Relaxed structures from a DFT study of Ti substituting for Ru at the coincidence interface of RuAl(110) with Ti-terminated TiN(111)

They can include metastable forms and reference structures, such as a clean host or a free molecule. Learned potentials proposed many of the starting structures, and made any amorphous part.

A periodic cell (Al78N63Ru77Ti85), relaxed in r2SCAN with the first 68 atoms held:
303
Lattice="-2.9827 8.4365 0 -17.8964 -4.2182 0 0.049 0.2962 22.4024" pbc="T T T"
N -12.57 -0.913 18.349
N -15.535 -0.338 18.343
N -14.607 4.693 18.337
N -14.542 -3.151 18.364
N -17.485 -2.55 18.403
N -9.612 -1.518 18.416
N -18.515 0.248 18.357
N -7.617 0.705 18.439
N -10.617 1.309 18.4
N -13.598 1.882 18.378
N -16.556 2.457 18.387
N -19.497 3.048 18.406
N -8.658 3.514 18.415
N -11.647 4.104 18.364
N -3.623 5.074 18.389
N -6.622 5.694 18.447
N -4.571 7.875 18.431
N -4.587 0.071 18.464
N -2.596 2.283 18.455
N -5.631 2.909 18.454
N -9.627 6.313 18.472
Ti -12.896 -2.577 19.523
Ti -15.791 -1.997 19.533
Ti -11.995 2.434 19.497
Ti -0.883 2.808 19.515
Ti -14.958 3.036 19.514
Ti -12.997 5.222 19.54
Ti -4.922 6.165 19.546
Ti -7.98 -0.923 19.558
Ti -10.929 -0.317 19.562
Ti -13.887 0.222 19.587
Ti -2.849 0.608 19.623
Ti -16.855 0.752 19.596
Ti -5.904 1.201 19.615
Ti -8.972 1.828 19.593
Ti -3.946 3.429 19.582
Ti -17.883 3.623 19.553
Ti -7.011 4.033 19.61
Ti -10.038 4.619 19.611
Ti -1.94 5.539 19.564
Ti -7.95 6.827 19.589
Ti -2.895 8.449 19.572
Ru -15.34 4.634 21.64
Ru -18.453 4.808 21.649
Ru -12.335 0.42 21.672
Ru -9.36 0.365 21.673
Ru -15.378 0.53 21.69
Ru -18.414 0.641 21.697
Ru -0.652 0.641 21.748
Ru -12.19 4.625 21.726
Ru -3.452 4.836 21.716
Ru -6.486 0.363 21.788
Ru -9.165 4.659 21.817
Ru -6.302 4.822 21.774
Al -10.859 -1.746 21.929
Al -13.932 -1.593 21.899
Al -17.003 -1.483 21.92
Ru -3.638 0.549 21.852
Al -13.752 2.548 21.922
Al -10.732 2.527 21.921
Al -16.845 2.63 21.941
Al -7.798 2.546 21.99
Al -4.996 2.647 22.024
Al -2.088 2.718 21.974
Al -19.919 2.755 21.967
Al -10.791 6.669 22.092
Al -4.99 6.977 22.1
Al -7.888 6.814 22.215
Al -16.956 -3.946 1.53
Ru -15.451 -1.87 1.531
Ru -12.426 -1.926 1.524
Al -13.907 0.194 1.499
Al -10.909 0.163 1.517
Al -16.935 0.252 1.506
Ru -15.4 2.315 1.542
Al -16.942 4.445 1.451
Al -13.88 4.388 1.494
Al -2.034 4.488 1.538
Ru -9.429 -1.951 1.602
Ru -18.444 -1.836 1.586
Al -7.961 0.179 1.61
Al -2.044 0.275 1.62
Ru -12.386 2.276 1.557
Ru -9.413 2.28 1.599
Ru -6.458 2.312 1.642
Ru -18.431 2.365 1.558
Ru -3.511 2.36 1.633
Al -10.891 4.367 1.587
Al -7.876 4.405 1.631
Al -4.965 4.457 1.619
Ru -3.509 6.606 1.638
Al -5.016 0.221 1.679
Ru -9.44 6.498 1.736
Ru -6.457 6.574 1.739
Ru -15.463 4.429 3.549
Al -13.932 -1.877 3.649
Ru -18.428 0.23 3.639
Ru -15.424 0.225 3.606
Ru -12.416 0.212 3.63
Ru -18.41 4.451 3.626
Al -16.918 -1.877 3.679
Al -10.941 -1.905 3.688
Ru -9.452 0.198 3.693
Ru -6.479 0.209 3.746
Ru -0.51 0.241 3.691
Al -19.896 2.346 3.722
Al -16.933 2.323 3.657
Al -13.913 2.322 3.665
Al -10.928 2.321 3.718
Al -2.01 2.34 3.737
Ru -12.425 4.421 3.657
Ru -9.396 4.426 3.67
Ru -6.45 4.441 3.748
Ru -3.488 4.454 3.707
Ru -3.487 0.236 3.75
Al -7.944 2.311 3.76
Al -4.983 2.331 3.781
Al -10.962 6.537 3.791
Al -7.947 6.558 3.84
Al -4.964 6.561 3.81
Al -14.08 4.439 5.566
Al -16.931 0.208 5.696
Al -13.931 0.24 5.682
Al -16.909 4.441 5.725
Al -10.817 4.44 5.653
Ru -18.398 -1.91 5.815
Ru -15.413 -1.9 5.763
Ru -12.431 -1.868 5.774
Al -10.929 0.235 5.761
Al -7.969 0.217 5.84
Al -1.981 0.21 5.836
Ru -18.405 2.317 5.802
Ru -15.451 2.324 5.752
Ru -9.44 2.339 5.841
Al -19.875 4.429 5.772
Al -1.994 4.426 5.789
Al -7.968 4.451 5.849
Al -4.973 0.228 5.862
Ru -6.47 2.341 5.897
Ru -3.477 2.321 5.875
Ru -12.451 2.49 5.907
Al -4.971 4.435 5.853
Ru -6.459 6.549 5.907
Ru -3.468 6.534 5.867
Ru -9.459 6.569 5.9
Ru -9.46 -2.021 5.98
Ti -12.509 4.469 7.719
Al -13.881 -1.894 7.841
Ru -15.459 0.155 7.78
Ru -12.472 0.313 7.791
Al -16.874 -1.964 7.891
Ru -18.385 0.159 7.872
Ru -0.458 0.162 7.928
Ru -9.452 0.268 7.936
Al -14.108 2.24 7.862
Al -16.925 2.306 7.887
Al -10.9 2.306 7.925
Ru -18.357 4.407 7.88
Ru -15.298 4.462 7.874
Al -11.033 -1.716 7.958
Ru -3.451 0.206 7.978
Ru -6.452 0.298 7.991
Al -19.851 2.281 7.967
Al -4.952 2.346 8.022
Al -1.95 2.276 7.978
Al -8.003 2.396 8.011
Ru -3.459 4.406 7.951
Ru -9.614 4.501 7.958
Ru -6.499 4.458 7.974
Al -4.952 6.517 8.005
Al -7.978 6.579 8.02
Al -7.909 -1.734 8.055
Al -13.971 0.266 9.715
Al -16.866 0.084 9.823
Al -11.072 0.424 9.846
Al -19.745 4.345 9.938
Al -1.914 4.308 9.947
Al -16.839 4.428 9.876
Al -1.854 0.104 9.996
Al -4.905 0.222 10.022
Al -7.96 0.396 10.004
Ru -12.669 2.498 10.027
Al -4.983 4.439 9.97
Al -8.105 4.517 9.978
Al -14.101 4.567 10.038
Ru -15.226 -1.921 10.059
Ru -12.39 -1.697 10.144
Ru -15.542 2.247 10.142
Al -11.094 4.572 10.065
Ru -18.209 -2.022 10.169
Ru -9.494 -1.694 10.244
Ru -18.384 2.232 10.194
Ru -9.65 2.443 10.193
Ru -3.419 6.421 10.218
Ru -6.459 6.525 10.225
Ru -3.38 2.257 10.267
Ru -6.488 2.449 10.279
Ru -9.489 6.656 10.251
Ti -12.94 -2.599 12.31
Ti -16.005 -1.996 12.293
Ti -13.885 0.21 12.335
Ti -11.79 2.434 12.28
Ti -1.045 2.824 12.345
Ti -14.823 3.017 12.319
Ti -17.887 3.62 12.33
Ti -12.852 5.215 12.34
Ti -4.982 6.305 12.32
Ti -7.944 6.834 12.338
Ti -7.921 -1.069 12.355
Ti -10.873 -0.47 12.361
Ti -3.062 0.615 12.385
Ti -16.914 0.884 12.373
Ti -5.96 1.19 12.391
Ti -8.836 1.824 12.381
Ti -3.956 3.429 12.362
Ti -6.88 4.017 12.394
Ti -9.832 4.616 12.444
Ti -2 5.733 12.352
Ti -3.057 8.464 12.4
N -12.208 0.737 13.436
N -11.231 -2.095 13.482
N -14.266 -1.461 13.454
N -17.264 -0.824 13.486
N -9.24 0.131 13.503
N -1.368 1.168 13.513
N -15.214 1.352 13.471
N -18.213 1.978 13.525
N -10.192 2.944 13.549
N -13.173 3.534 13.499
N -2.341 4.007 13.509
N -16.203 4.136 13.467
N -5.282 4.596 13.527
N -19.239 4.767 13.46
N -8.231 5.173 13.544
N -11.213 5.742 13.524
N -6.282 -0.471 13.572
N -4.313 1.768 13.55
N -7.229 2.36 13.578
N -3.322 6.806 13.559
N -6.3 7.392 13.575
Ti -14.586 -3.139 14.645
Ti -17.563 -2.524 14.688
Ti -9.569 -1.549 14.705
Ti -12.569 -0.937 14.676
Ti -15.572 -0.327 14.673
Ti -18.568 0.298 14.703
Ti -7.613 0.673 14.746
Ti -10.572 1.27 14.688
Ti -13.536 1.855 14.653
Ti -2.643 2.297 14.722
Ti -16.532 2.485 14.679
Ti -19.524 3.112 14.706
Ti -11.563 4.086 14.729
Ti -14.564 4.694 14.684
Ti -3.639 5.133 14.718
Ti -6.615 5.708 14.727
Ti -9.574 6.295 14.739
Ti -4.63 7.93 14.749
Ti -4.638 0.086 14.774
Ti -5.606 2.891 14.758
Ti -8.569 3.495 14.769
N -12.905 -2.609 15.91
N -15.882 -2.008 15.923
N -10.919 -0.394 15.936
N -13.901 0.203 15.91
N -16.88 0.803 15.929
N -11.911 2.409 15.933
N -14.892 3.008 15.917
N -17.873 3.622 15.933
N -12.907 5.232 15.94
N -7.932 -0.991 15.983
N -2.97 0.623 15.994
N -5.948 1.224 16.008
N -8.928 1.818 15.979
N -0.976 2.821 15.955
N -3.964 3.43 15.983
N -6.942 4.041 16
N -9.923 4.639 15.984
N -1.97 5.635 15.958
N -4.955 6.248 15.988
N -7.933 6.849 16.008
N -2.963 8.45 15.961
Ti -14.212 -1.468 17.145
Ti -11.24 -2.058 17.173
Ti -17.205 -0.877 17.168
Ti -6.281 -0.45 17.242
Ti -9.281 0.163 17.214
Ti -12.26 0.758 17.183
Ti -1.291 1.14 17.228
Ti -15.222 1.344 17.191
Ti -18.197 1.921 17.198
Ti -7.269 2.356 17.242
Ti -10.271 2.961 17.191
Ti -13.265 3.555 17.15
Ti -2.313 3.94 17.208
Ti -16.231 4.161 17.157
Ti -5.303 4.564 17.237
Ti -19.194 4.758 17.194
Ti -11.268 5.779 17.225
Ti -3.269 6.754 17.214
Ti -6.264 7.377 17.248
Ti -4.267 1.754 17.272
Ti -8.295 5.192 17.261

A periodic cell (Al78N63Ru77Ti85), relaxed in r2SCAN with the first 68 atoms held:
303
Lattice="-2.9827 8.4365 0 -17.8964 -4.2182 0 0.049 0.2962 22.4024" pbc="T T T"
N -12.57 -0.913 18.349
N -15.535 -0.338 18.343
N -14.607 4.693 18.337
N -14.542 -3.151 18.364
N -17.485 -2.55 18.403
N -9.612 -1.518 18.416
N -18.515 0.248 18.357
N -7.617 0.705 18.439
N -10.617 1.309 18.4
N -13.598 1.882 18.378
N -16.556 2.457 18.387
N -19.497 3.048 18.406
N -8.658 3.514 18.415
N -11.647 4.104 18.364
N -3.623 5.074 18.389
N -6.622 5.694 18.447
N -4.571 7.875 18.431
N -4.587 0.071 18.464
N -2.596 2.283 18.455
N -5.631 2.909 18.454
N -9.627 6.313 18.472
Ti -12.896 -2.577 19.523
Ti -15.791 -1.997 19.533
Ti -11.995 2.434 19.497
Ti -0.883 2.808 19.515
Ti -14.958 3.036 19.514
Ti -12.997 5.222 19.54
Ti -4.922 6.165 19.546
Ti -7.98 -0.923 19.558
Ti -10.929 -0.317 19.562
Ti -13.887 0.222 19.587
Ti -2.849 0.608 19.623
Ti -16.855 0.752 19.596
Ti -5.904 1.201 19.615
Ti -8.972 1.828 19.593
Ti -3.946 3.429 19.582
Ti -17.883 3.623 19.553
Ti -7.011 4.033 19.61
Ti -10.038 4.619 19.611
Ti -1.94 5.539 19.564
Ti -7.95 6.827 19.589
Ti -2.895 8.449 19.572
Ru -15.34 4.634 21.64
Ru -18.453 4.808 21.649
Ru -12.335 0.42 21.672
Ru -9.36 0.365 21.673
Ru -15.378 0.53 21.69
Ru -18.414 0.641 21.697
Ru -0.652 0.641 21.748
Ru -12.19 4.625 21.726
Ru -3.452 4.836 21.716
Ru -6.486 0.363 21.788
Ru -9.165 4.659 21.817
Ru -6.302 4.822 21.774
Al -10.859 -1.746 21.929
Al -13.932 -1.593 21.899
Al -17.003 -1.483 21.92
Ru -3.638 0.549 21.852
Al -13.752 2.548 21.922
Al -10.732 2.527 21.921
Al -16.845 2.63 21.941
Al -7.798 2.546 21.99
Al -4.996 2.647 22.024
Al -2.088 2.718 21.974
Al -19.919 2.755 21.967
Al -10.791 6.669 22.092
Al -4.99 6.977 22.1
Al -7.888 6.814 22.215
Al -16.959 -3.95 1.529
Ru -15.453 -1.88 1.531
Ru -12.429 -1.931 1.525
Al -16.938 0.249 1.503
Al -13.933 0.192 1.462
Al -10.902 0.161 1.5
Ru -15.403 2.314 1.539
Al -16.919 4.438 1.487
Al -13.89 4.385 1.51
Al -2.033 4.488 1.539
Ru -9.433 -1.961 1.602
Ru -18.446 -1.838 1.586
Al -7.963 0.173 1.592
Al -5.002 0.219 1.645
Al -2.047 0.272 1.621
Ru -12.389 2.278 1.555
Ru -9.417 2.285 1.601
Ru -6.465 2.314 1.645
Ru -18.428 2.365 1.559
Ru -3.51 2.361 1.631
Al -10.886 4.368 1.608
Al -4.972 4.454 1.624
Ru -3.511 6.603 1.638
Al -7.91 4.406 1.674
Ru -9.442 6.488 1.734
Ru -6.459 6.567 1.736
Al -13.941 -1.905 3.642
Ru -18.424 0.23 3.642
Ru -15.434 0.216 3.601
Ru -12.468 0.202 3.553
Ru -18.415 4.441 3.627
Ru -15.42 4.43 3.617
Al -16.926 -1.885 3.678
Al -10.939 -1.906 3.686
Ru -9.444 0.2 3.671
Ru -6.435 0.207 3.685
Ru -3.492 0.228 3.748
Ru -0.514 0.235 3.691
Al -19.898 2.341 3.718
Al -16.919 2.331 3.659
Al -13.931 2.327 3.664
Al -10.929 2.309 3.713
Al -2.013 2.336 3.741
Ru -12.429 4.417 3.674
Ru -3.486 4.453 3.705
Al -7.959 2.312 3.774
Al -4.975 2.338 3.781
Ru -9.451 4.404 3.756
Ru -6.46 4.431 3.754
Al -10.961 6.527 3.79
Al -7.951 6.525 3.837
Al -4.972 6.551 3.81
Al -11.083 0.216 5.568
Al -16.928 0.205 5.702
Al -13.937 0.223 5.668
Al -7.826 0.215 5.67
Al -16.922 4.427 5.727
Ru -18.4 -1.914 5.819
Ru -15.421 -1.902 5.758
Ru -12.449 -1.893 5.76
Al -1.99 0.205 5.835
Ru -18.409 2.308 5.798
Ru -15.443 2.325 5.762
Ru -12.453 2.356 5.785
Al -19.883 4.426 5.771
Al -4.967 4.43 5.847
Al -1.995 4.415 5.79
Al -13.938 4.459 5.754
Al -10.969 4.453 5.832
Al -4.98 0.216 5.863
Ru -6.468 2.335 5.898
Ru -3.482 2.312 5.881
Al -7.974 4.42 5.866
Ru -9.457 6.539 5.893
Ru -6.464 6.543 5.91
Ru -3.466 6.53 5.863
Ru -9.465 -1.738 5.957
Ru -9.466 2.176 6.014
Ti -9.482 0.29 7.718
Al -13.9 -1.893 7.833
Ru -15.427 0.193 7.772
Ru -12.362 0.275 7.782
Al -13.994 2.354 7.845
Al -16.862 -1.945 7.887
Al -11.062 -1.939 7.926
Ru -18.385 0.153 7.876
Ru -0.465 0.167 7.926
Al -16.94 2.292 7.89
Ru -18.388 4.401 7.879
Ru -15.46 4.419 7.869
Ru -3.461 4.396 7.948
Ru -12.505 4.518 7.926
Ru -3.471 0.199 7.982
Ru -6.586 0.251 7.978
Al -19.861 2.274 7.968
Al -4.975 2.319 8.023
Al -1.959 2.27 7.98
Al -11.11 2.493 7.976
Ru -9.485 4.442 7.976
Ru -6.462 4.488 7.976
Al -10.894 6.496 8.025
Al -4.939 6.53 8.005
Al -7.991 6.572 8.024
Al -7.886 2.467 8.062
Al -13.949 0.248 9.683
Al -16.855 0.077 9.815
Al -11.131 0.42 9.909
Al -19.753 4.341 9.941
Al -1.93 4.296 9.949
Al -16.864 4.405 9.897
Al -14.075 4.518 9.934
Al -1.854 0.105 9.996
Al -4.945 0.208 10.007
Al -4.977 4.439 9.978
Al -11.11 4.528 10.008
Al -8.073 4.512 10.009
Ru -15.222 -1.922 10.058
Ru -12.385 -1.744 10.133
Al -7.926 0.377 10.078
Ru -15.549 2.228 10.14
Ru -12.703 2.43 10.106
Ru -18.208 -2.021 10.165
Ru -9.505 -1.69 10.183
Ru -18.396 2.217 10.204
Ru -9.636 2.386 10.166
Ru -3.423 6.421 10.219
Ru -6.46 6.534 10.227
Ru -9.506 6.62 10.25
Ru -3.394 2.239 10.266
Ru -6.474 2.442 10.284
Ti -12.948 -2.59 12.307
Ti -16.002 -1.99 12.291
Ti -13.876 0.229 12.317
Ti -11.796 2.431 12.31
Ti -1.044 2.825 12.343
Ti -14.822 3.02 12.304
Ti -17.891 3.623 12.337
Ti -12.857 5.223 12.314
Ti -4.982 6.307 12.323
Ti -7.944 6.831 12.337
Ti -7.911 -1.068 12.378
Ti -10.86 -0.464 12.38
Ti -3.064 0.618 12.383
Ti -16.913 0.89 12.368
Ti -5.957 1.191 12.399
Ti -8.832 1.829 12.387
Ti -3.955 3.432 12.366
Ti -6.876 4.021 12.41
Ti -9.838 4.62 12.43
Ti -2 5.734 12.353
Ti -3.057 8.465 12.401
N -14.265 -1.452 13.449
N -12.205 0.738 13.448
N -11.235 -2.094 13.478
N -17.264 -0.821 13.483
N -9.234 0.137 13.509
N -1.369 1.17 13.512
N -15.211 1.359 13.465
N -18.213 1.979 13.527
N -10.187 2.949 13.549
N -13.175 3.545 13.497
N -2.339 4.007 13.509
N -16.203 4.142 13.463
N -5.278 4.599 13.532
N -19.24 4.772 13.46
N -8.235 5.173 13.545
N -11.217 5.74 13.518
N -6.281 -0.47 13.573
N -4.311 1.769 13.555
N -7.227 2.362 13.582
N -3.321 6.807 13.56
N -6.3 7.394 13.576
Ti -14.586 -3.136 14.645
Ti -17.562 -2.521 14.687
Ti -9.57 -1.55 14.704
Ti -12.572 -0.933 14.674
Ti -15.569 -0.323 14.666
Ti -18.567 0.3 14.702
Ti -10.567 1.276 14.697
Ti -13.539 1.86 14.655
Ti -2.641 2.298 14.722
Ti -16.531 2.489 14.678
Ti -19.524 3.114 14.708
Ti -11.562 4.093 14.728
Ti -14.563 4.699 14.675
Ti -3.638 5.134 14.719
Ti -6.612 5.71 14.73
Ti -9.574 6.294 14.738
Ti -4.631 7.932 14.748
Ti -4.64 0.084 14.774
Ti -7.613 0.676 14.754
Ti -5.604 2.893 14.763
Ti -8.569 3.498 14.77
N -12.905 -2.607 15.908
N -15.882 -2.005 15.921
N -10.92 -0.393 15.936
N -13.901 0.206 15.908
N -16.879 0.805 15.927
N -11.912 2.412 15.935
N -14.892 3.011 15.915
N -17.872 3.624 15.932
N -12.909 5.233 15.938
N -7.932 -0.992 15.985
N -2.97 0.623 15.994
N -5.946 1.225 16.011
N -8.927 1.821 15.983
N -0.975 2.822 15.955
N -3.962 3.431 15.985
N -6.941 4.042 16.003
N -9.924 4.64 15.985
N -1.969 5.637 15.958
N -4.955 6.25 15.99
N -7.933 6.849 16.008
N -2.963 8.452 15.961
Ti -14.213 -1.466 17.144
Ti -13.265 3.556 17.149
Ti -11.241 -2.058 17.173
Ti -17.205 -0.876 17.167
Ti -6.28 -0.45 17.244
Ti -9.281 0.163 17.217
Ti -12.261 0.758 17.183
Ti -1.29 1.14 17.228
Ti -15.221 1.345 17.189
Ti -18.197 1.922 17.198
Ti -7.27 2.356 17.243
Ti -10.272 2.961 17.192
Ti -2.312 3.941 17.208
Ti -16.231 4.161 17.156
Ti -5.303 4.565 17.239
Ti -19.193 4.759 17.193
Ti -11.268 5.78 17.225
Ti -3.269 6.755 17.214
Ti -6.264 7.378 17.249
Ti -4.267 1.754 17.273
Ti -8.295 5.193 17.26

A slab (Al78N63Ru77Ti85, net moment 15.6 μB), relaxed in r2SCAN with the first 68 atoms held:
303
Lattice="-2.9827 8.4365 0 -17.8964 -4.2182 0 0 0 33.09" pbc="T T F"
N -14.542 -3.151 12.512
N -12.57 -0.913 12.497
N -15.535 -0.338 12.491
N -18.515 0.248 12.505
N -10.617 1.309 12.548
N -13.598 1.882 12.526
N -16.556 2.457 12.535
N -11.647 4.104 12.512
N -14.607 4.693 12.485
N -3.623 5.074 12.537
N -17.485 -2.55 12.551
N -9.612 -1.518 12.564
N -4.587 0.071 12.612
N -7.617 0.705 12.587
N -2.596 2.283 12.603
N -5.631 2.909 12.602
N -19.497 3.048 12.554
N -8.658 3.514 12.564
N -6.622 5.694 12.595
N -9.627 6.313 12.62
N -4.571 7.875 12.579
Ti -11.995 2.434 13.645
Ti -12.896 -2.577 13.671
Ti -15.791 -1.997 13.681
Ti -18.78 -1.41 13.663
Ti -7.98 -0.923 13.706
Ti -10.929 -0.317 13.71
Ti -13.887 0.222 13.735
Ti -16.855 0.752 13.744
Ti -19.837 1.321 13.712
Ti -8.972 1.828 13.741
Ti -14.958 3.036 13.662
Ti -3.946 3.429 13.73
Ti -17.883 3.623 13.701
Ti -20.792 4.231 13.72
Ti -12.997 5.222 13.688
Ti -4.922 6.165 13.694
Ti -7.95 6.827 13.738
Ti -2.849 0.608 13.771
Ti -5.904 1.201 13.764
Ti -7.011 4.033 13.758
Ti -10.038 4.619 13.76
Ru -15.47 -3.628 15.797
Ru -12.335 0.42 15.821
Ru -9.36 0.365 15.821
Ru -15.378 0.53 15.838
Ru -18.414 0.641 15.845
Ru -15.34 4.634 15.788
Ru -6.486 0.363 15.936
Ru -0.652 0.641 15.897
Ru -12.19 4.625 15.875
Ru -6.302 4.822 15.922
Ru -3.452 4.836 15.864
Al -13.932 -1.593 16.047
Ru -3.638 0.549 16
Ru -9.165 4.659 15.965
Al -10.859 -1.746 16.077
Al -17.003 -1.483 16.068
Al -13.752 2.548 16.07
Al -10.732 2.527 16.069
Al -7.798 2.546 16.138
Al -16.845 2.63 16.089
Al -2.088 2.718 16.123
Al -19.919 2.755 16.115
Al -7.808 -1.767 16.24
Al -4.996 2.647 16.172
Al -4.99 6.977 16.248
Al -7.888 6.814 16.363
Ti -17.89 -4.203 6.531
Ti -12.9 -2.585 6.501
Ti -15.892 -1.992 6.508
Ti -18.882 -1.392 6.531
Ti -7.923 -0.964 6.541
Ti -10.908 -0.364 6.515
Ti -13.898 0.226 6.502
Ti -16.889 0.819 6.508
Ti -19.877 1.419 6.528
Ti -8.919 1.845 6.538
Ti -11.901 2.445 6.516
Ti -14.89 3.04 6.504
Ti -17.882 3.633 6.511
Ti -9.914 4.658 6.541
Ti -12.895 5.257 6.517
Ti -4.961 6.248 6.55
Ti -2.974 0.623 6.551
Ti -5.945 1.236 6.555
Ti -3.969 3.437 6.551
Ti -6.941 4.049 6.556
Ti -7.932 6.863 6.556
N -16.224 -3.674 7.629
N -11.242 -2.048 7.623
N -14.23 -1.455 7.616
N -17.218 -0.861 7.63
N -9.254 0.166 7.648
N -12.239 0.762 7.623
N -15.228 1.354 7.616
N -18.214 1.952 7.63
N -10.25 2.979 7.647
N -13.235 3.575 7.622
N -16.222 4.166 7.616
N -11.243 5.792 7.648
N -6.276 -0.438 7.674
N -1.311 1.149 7.657
N -4.291 1.76 7.677
N -7.271 2.373 7.672
N -2.307 3.96 7.654
N -5.289 4.572 7.675
N -8.266 5.185 7.672
N -3.3 6.775 7.656
N -6.281 7.387 7.677
Ti -14.565 -3.139 8.823
Ti -17.542 -2.546 8.846
Ti -9.59 -1.515 8.845
Ti -12.573 -0.921 8.824
Ti -15.56 -0.326 8.828
Ti -18.543 0.272 8.846
Ti -10.586 1.295 8.848
Ti -13.571 1.888 8.825
Ti -16.552 2.482 8.828
Ti -19.532 3.083 8.848
Ti -14.569 4.705 8.827
Ti -4.623 0.086 8.899
Ti -7.605 0.695 8.877
Ti -2.628 2.278 8.875
Ti -5.613 2.891 8.889
Ti -8.599 3.507 8.881
Ti -11.586 4.111 8.85
Ti -3.628 5.094 8.871
Ti -6.613 5.707 8.886
Ti -9.594 6.317 8.874
Ti -4.621 7.908 8.875
N -12.906 -2.599 10.072
N -15.878 -2.01 10.081
N -18.864 -1.41 10.103
N -7.937 -0.978 10.125
N -10.921 -0.377 10.089
N -13.901 0.212 10.071
N -2.961 0.61 10.137
N -16.877 0.803 10.078
N -5.95 1.226 10.148
N -19.859 1.403 10.101
N -8.936 1.835 10.119
N -11.922 2.432 10.083
N -14.906 3.019 10.069
N -3.962 3.417 10.127
N -17.876 3.614 10.081
N -6.954 4.036 10.137
N -20.852 4.217 10.106
N -9.935 4.65 10.119
N -12.913 5.249 10.086
N -4.95 6.236 10.129
N -7.938 6.85 10.146
Ti -16.206 -3.686 11.349
Ti -11.242 -2.051 11.326
Ti -14.215 -1.461 11.312
Ti -17.205 -0.879 11.325
Ti -12.261 0.762 11.333
Ti -15.223 1.345 11.342
Ti -10.28 2.971 11.347
Ti -13.266 3.564 11.31
Ti -16.226 4.158 11.315
Ti -6.28 -0.448 11.389
Ti -9.279 0.17 11.362
Ti -1.287 1.132 11.378
Ti -4.27 1.754 11.418
Ti -18.197 1.917 11.35
Ti -7.277 2.361 11.392
Ti -2.31 3.938 11.36
Ti -5.303 4.562 11.386
Ti -8.296 5.194 11.407
Ti -11.267 5.785 11.374
Ti -3.272 6.752 11.365
Ti -6.267 7.379 11.399
Al -16.865 4.733 18.047
Al -16.897 -3.649 18.082
Ru -15.393 -1.576 18.085
Ru -12.378 -1.638 18.08
Ru -18.39 -1.537 18.131
Al -16.879 0.545 18.069
Al -13.858 0.486 18.058
Al -10.864 0.451 18.074
Ru -15.347 2.605 18.095
Ru -12.337 2.566 18.108
Ru -9.369 2.565 18.145
Ru -18.371 2.663 18.11
Al -13.847 4.676 18.054
Al -1.975 4.784 18.1
Ru -9.384 -1.669 18.155
Al -7.916 0.465 18.159
Al -4.973 0.51 18.224
Al -1.993 0.567 18.169
Ru -6.416 2.602 18.188
Ru -3.459 2.653 18.173
Al -10.837 4.658 18.155
Al -7.858 4.697 18.213
Al -4.908 4.751 18.161
Ru -3.454 6.902 18.181
Ru -9.394 6.786 18.278
Ru -6.411 6.86 18.283
Al -16.863 -1.579 20.221
Al -13.876 -1.603 20.202
Al -10.901 -1.62 20.237
Ru -18.355 0.533 20.214
Ru -15.367 0.512 20.193
Ru -12.377 0.489 20.2
Ru -9.405 0.476 20.24
Ru -0.452 0.543 20.238
Al -16.856 2.628 20.211
Al -13.868 2.6 20.214
Ru -18.351 4.745 20.195
Ru -15.363 4.717 20.194
Ru -12.395 4.696 20.218
Al -7.919 -1.631 20.328
Ru -6.436 0.497 20.292
Ru -3.444 0.524 20.29
Al -19.837 2.643 20.258
Al -10.874 2.595 20.261
Al -7.917 2.602 20.301
Al -4.926 2.619 20.3
Al -1.954 2.639 20.269
Ru -9.392 4.696 20.287
Ru -6.391 4.726 20.281
Ru -3.431 4.747 20.262
Al -4.904 6.857 20.329
Al -7.92 6.825 20.373
Al -16.847 -3.7 22.33
Ru -15.369 -1.594 22.327
Ru -12.395 -1.607 22.341
Al -16.858 0.517 22.314
Al -13.883 0.507 22.306
Al -10.905 0.506 22.342
Ru -18.342 2.626 22.344
Ru -15.37 2.622 22.331
Ru -12.397 2.605 22.338
Al -16.861 4.731 22.308
Al -13.87 4.72 22.346
Al -10.942 4.712 22.324
Al -1.932 4.733 22.349
Ru -18.339 -1.59 22.352
Ru -9.423 -1.607 22.373
Al -7.924 0.496 22.388
Al -4.925 0.497 22.395
Al -1.927 0.516 22.364
Ru -9.403 2.647 22.439
Ru -6.412 2.605 22.397
Ru -3.427 2.623 22.395
Al -7.865 4.717 22.358
Al -4.927 4.727 22.405
Ru -6.398 6.839 22.412
Ru -3.415 6.841 22.393
Ru -9.409 6.777 22.482
Al -16.849 -1.597 24.442
Al -13.9 -1.613 24.439
Ru -18.334 0.516 24.442
Ru -15.376 0.513 24.418
Ru -12.427 0.468 24.435
Ru -0.429 0.513 24.45
Al -16.857 2.623 24.436
Al -13.886 2.625 24.437
Ru -18.347 4.729 24.432
Ru -15.384 4.729 24.424
Al -10.899 -1.604 24.462
Al -8.042 -1.502 24.498
Ru -6.399 0.45 24.499
Ru -9.438 0.562 24.479
Ru -3.392 0.553 24.481
Al -11.025 2.536 24.456
Al -7.802 2.519 24.498
Al -19.82 2.618 24.467
Al -4.932 2.619 24.497
Al -1.908 2.636 24.473
Ru -12.322 4.727 24.494
Ru -6.48 4.718 24.528
Ru -3.409 4.726 24.467
Al -4.907 6.832 24.498
Al -7.778 6.916 24.506
Ti -9.412 4.729 24.795
Ru -9.419 2.919 26.434
Ru -9.407 6.534 26.445
Al -16.834 -3.714 26.535
Ru -15.379 -1.602 26.548
Ru -12.404 -1.556 26.539
Al -16.853 0.51 26.525
Al -13.925 0.504 26.529
Al -7.926 0.512 26.54
Al -10.916 0.597 26.537
Ru -15.392 2.621 26.538
Al -16.853 4.747 26.527
Al -13.944 4.749 26.53
Al -1.924 4.71 26.549
Ru -18.314 -1.597 26.563
Ru -9.484 -1.546 26.606
Al -4.92 0.424 26.563
Al -1.881 0.512 26.563
Ru -18.33 2.619 26.555
Ru -12.475 2.606 26.574
Ru -6.356 2.562 26.625
Ru -3.413 2.575 26.569
Al -4.861 4.71 26.565
Ru -3.391 6.835 26.576
Ru -6.335 6.852 26.62
Al -11.201 4.738 26.872
Al -7.622 4.72 26.878
